Relaxed surfaces of Hf3GaC (Cmcm)

Miller indices refer to the conventional cell with roughly a = 3.4 Å, b = 11.4 Å, c = 8.9 Å. A slab's termination, or an adsorbate's site, needn't be the most stable one. Unless it was free, the lattice is the bulk crystal's, which may come from another functional.

A (010) slab (4 C, 4 Ga and 12 Hf atoms), relaxed in RPBE:
20
Lattice="3.3954 0 0 0 8.9885 0 0 0 26.5488" pbc="T T F"
Ga 0 6.741 7.611
Hf 1.698 4.872 8.913
Hf 1.698 8.611 8.913
Hf 0 2.247 9.969
C 0 0.009 10.387
C 0 4.485 10.387
Hf 0 6.741 10.922
Hf 1.698 0.389 11.904
Hf 1.698 4.105 11.904
Ga 1.698 6.741 13.244
Ga 0 2.247 13.304
Hf 0 4.884 14.645
Hf 0 8.599 14.645
Hf 1.698 2.247 15.627
C 1.698 4.503 16.162
C 1.698 8.98 16.162
Hf 1.698 6.741 16.58
Hf 0 0.377 17.636
Hf 0 4.117 17.636
Ga 1.698 2.247 18.938

A (010) slab with H added as an adsorbate (8 C, 8 Ga, 1 H and 24 Hf atoms), relaxed in RPBE with the first 22 atoms held:
41
Lattice="6.7908 0 0 0 8.9885 0 0 0 26.5488" pbc="T T F"
Ga 0 6.741 6.361
Ga 3.395 6.741 6.361
Hf 1.698 4.872 7.663
Hf 5.093 4.872 7.663
Hf 1.698 8.611 7.663
Hf 5.093 8.611 7.663
Hf 0 2.247 8.719
Hf 3.395 2.247 8.719
C 0 0.009 9.137
C 3.395 0.009 9.137
C 0 4.485 9.137
C 3.395 4.485 9.137
Hf 0 6.741 9.672
Hf 3.395 6.741 9.672
Hf 1.698 0.389 10.654
Hf 5.093 0.389 10.654
Hf 1.698 4.105 10.654
Hf 5.093 4.105 10.654
Ga 1.698 6.741 11.994
Ga 5.093 6.741 11.994
Ga 0 2.247 12.054
Ga 3.395 2.247 12.054
Hf 0 4.893 13.414
Hf 3.395 4.884 13.422
Hf 0 8.593 13.401
Hf 3.395 8.605 13.389
Hf 1.685 2.251 14.384
Hf 5.106 2.251 14.384
C 1.707 4.508 14.932
C 5.084 4.508 14.932
C 1.709 8.987 14.901
C 5.082 8.987 14.901
Hf 1.736 6.756 15.357
Hf 5.055 6.756 15.357
Hf 0 0.275 16.377
Hf 3.395 0.45 16.382
Hf 3.395 3.959 16.398
Hf 0 4.215 16.402
H 3.395 7.275 16.619
Ga 1.53 2.234 17.692
Ga 5.261 2.234 17.692

A (010) slab with H added as an adsorbate (8 C, 8 Ga, 1 H and 24 Hf atoms), relaxed in RPBE with the first 22 atoms held:
41
Lattice="6.7908 0 0 0 8.9885 0 0 0 26.5488" pbc="T T F"
Ga 0 6.741 6.361
Ga 3.395 6.741 6.361
Hf 1.698 4.872 7.663
Hf 5.093 4.872 7.663
Hf 1.698 8.611 7.663
Hf 5.093 8.611 7.663
Hf 0 2.247 8.719
Hf 3.395 2.247 8.719
C 0 0.009 9.137
C 3.395 0.009 9.137
C 0 4.485 9.137
C 3.395 4.485 9.137
Hf 0 6.741 9.672
Hf 3.395 6.741 9.672
Hf 1.698 0.389 10.654
Hf 5.093 0.389 10.654
Hf 1.698 4.105 10.654
Hf 5.093 4.105 10.654
Ga 1.698 6.741 11.994
Ga 5.093 6.741 11.994
Ga 0 2.247 12.054
Ga 3.395 2.247 12.054
Hf 0.002 4.886 13.402
Hf 3.394 4.886 13.402
Hf 0.001 8.596 13.407
Hf 3.395 8.596 13.407
Hf 1.698 2.244 14.39
Hf 5.093 2.241 14.38
C 1.698 4.498 14.931
C 5.093 4.509 14.911
C 1.698 8.975 14.923
C 5.093 8.975 14.913
Hf 1.698 6.728 15.346
Hf 5.093 6.746 15.339
Hf 0.004 0.396 16.383
Hf 3.391 0.396 16.383
Hf 3.422 4.104 16.373
Hf 6.764 4.104 16.373
H 1.698 0.526 17.75
Ga 5.093 2.25 17.739
Ga 1.698 2.393 17.752
